Relaxed structures from a DFT study of perovskite SrTiO3 with 1 La for Sr and 1 Al for Ti in 4 formula units; lowest arrangement found, (111) film at +2% biaxial strain

They can include metastable forms, forms that only their symmetry keeps from distorting, and reference structures, such as a clean host or a free molecule. Many lattices were held, and may come from another functional. Learned potentials proposed many of the starting structures, and made any amorphous part.

A crystal, started in the perovskite structure (1 Al, 1 La, 12 O, 3 Sr and 3 Ti atoms), relaxed in PBEsol while clamped as a (111) film:
20
Lattice="3.8512 3.839 -0.0652 3.937 -3.937 0 0.0858 0.098 -7.8088" pbc="T T T"
O 5.946 1.843 -7.861
O 5.865 -1.817 -7.817
O 3.928 2.208 -5.953
Ti 5.841 -1.935 -5.87
O 2.31 0.03 -5.921
Ti 5.805 1.97 -5.934
O 3.984 -2.208 -5.783
O 5.593 -0.03 -5.693
O 1.959 -1.788 -3.886
Sr 7.767 -0.065 -3.9
O 2.05 1.804 -3.928
La 3.842 0.003 -3.825
O 3.897 -1.868 -2.059
O 5.879 -0.043 -2.133
Ti 5.845 -2 -1.953
O 3.886 1.814 -1.974
Al 5.808 1.891 -2.002
O 1.881 -0.015 -1.866
Sr 7.756 -0.094 -0.125
Sr 3.862 -0.038 -0.071

A crystal, started in the perovskite structure (1 Al, 1 La, 12 O, 3 Sr and 3 Ti atoms), relaxed in r2SCAN+rVV10 while clamped as a (111) film:
20
Lattice="3.8546 3.8482 -0.0621 3.9425 -3.9425 0 0.0879 0.0943 -7.8229" pbc="T T T"
O 5.943 1.872 -7.876
O 5.88 -1.845 -7.831
Ti 5.86 -1.942 -5.884
O 2.281 0.03 -5.913
Ti 5.822 1.966 -5.944
O 3.928 2.187 -5.95
O 3.985 -2.183 -5.799
O 5.623 -0.027 -5.738
O 1.96 -1.826 -3.887
Sr 7.782 -0.061 -3.903
O 2.032 1.84 -3.932
La 3.865 0.002 -3.832
O 5.878 -0.037 -2.106
Ti 5.854 -2.003 -1.954
O 3.899 -1.884 -2.047
O 3.893 1.833 -1.979
Al 5.816 1.897 -2
O 1.897 -0.018 -1.892
Sr 7.768 -0.093 -0.121
Sr 3.866 -0.039 -0.068

A crystal, started in the perovskite structure (1 Al, 1 La, 12 O, 3 Sr and 3 Ti atoms), relaxed in LDA while clamped as a (111) film:
20
Lattice="3.8078 3.8037 -0.0643 3.9019 -3.9019 0 0.0942 0.0982 -7.7395" pbc="T T T"
O 5.905 1.825 -7.792
O 5.787 -1.794 -7.747
O 2.269 0.043 -5.877
Ti 5.779 1.925 -5.88
O 3.874 2.199 -5.917
Ti 5.827 -1.934 -5.825
O 3.934 -2.163 -5.704
O 5.531 -0.016 -5.65
Sr 7.706 -0.07 -3.866
O 2.042 1.797 -3.891
O 1.909 -1.773 -3.849
La 3.829 -0.008 -3.797
O 3.858 -1.85 -2.058
O 5.824 -0.041 -2.113
Al 5.752 1.872 -1.982
Ti 5.799 -1.985 -1.937
O 3.845 1.799 -1.93
O 1.861 -0.017 -1.846
Sr 7.69 -0.098 -0.119
Sr 3.832 -0.049 -0.07
